Relaxed point defects in HfTiN2 (R-3m)

Each is one defect in a periodic cell, named by the atoms that it adds and removes. Nearby atoms may have rearranged, and its site needn't be the most stable one. Unless it was free, the lattice is the bulk crystal's, which may come from another functional.

One N vacancy (Hf15N29Ti15), relaxed in r2SCAN:
59
Lattice="4.6791 -6.3034 -5.0355 3.1194 -7.2039 5.0355 -7.7985 -0.9005 -5.0355" pbc="T T T"
Hf -3.122 -7.208 -10.022
Ti -1.507 -8.136 -7.58
Ti -3.117 -5.341 -7.579
N -1.553 -9.917 -6.334
N 0.014 -7.203 -6.337
N -4.685 -4.487 -6.337
Hf -3.122 -9.002 -5.02
Hf -0.023 -8.99 -5.037
Hf 3.122 -8.996 -5.036
Hf -4.674 -6.304 -5.021
Hf -1.557 -6.305 -5.03
Hf 1.554 -6.301 -5.037
Hf -3.118 -3.628 -5.039
N 1.555 -13.507 -3.726
N -0.001 -10.797 -3.738
N 3.121 -10.807 -3.741
N -1.549 -8.114 -3.706
N 1.55 -8.112 -3.736
N 4.68 -8.104 -3.728
N -3.119 -5.388 -3.709
N -0.006 -5.402 -3.737
N 3.117 -5.399 -3.735
N -4.67 -2.707 -3.743
N -1.567 -2.693 -3.74
Ti -3.127 -7.204 -2.561
Ti 3.081 -12.623 -2.507
Ti -1.566 -9.921 -2.531
Ti 1.575 -9.92 -2.515
Ti 4.665 -9.853 -2.509
Ti -0.009 -7.18 -2.527
Ti 3.06 -7.231 -2.543
Ti -4.685 -4.491 -2.53
Ti -1.56 -4.528 -2.527
Ti 1.607 -4.532 -2.497
Ti -3.136 -1.793 -2.518
N 1.563 -11.696 -1.299
N 4.676 -11.705 -1.311
N -3.124 -8.993 -1.293
N 0.005 -9.008 -1.29
N 3.119 -9.018 -1.299
N -4.675 -6.315 -1.295
N -1.561 -6.306 -1.294
N 1.54 -6.303 -1.298
N -3.121 -3.597 -1.294
N -0.001 -3.607 -1.305
N -1.555 -0.897 -1.293
Hf 3.117 -10.807 0.003
Hf 6.23 -10.803 0
Hf -1.563 -8.101 0.005
Hf 1.588 -8.095 -0.017
Hf -3.123 -5.406 -0.003
Hf 0.011 -5.402 0.014
Hf 1.558 -2.709 0.002
N 4.676 -9.9 1.299
N 0.007 -7.209 1.295
N 3.105 -7.215 1.318
N 1.566 -4.506 1.308
Ti 3.13 -8.984 2.509
Ti 1.583 -6.32 2.505
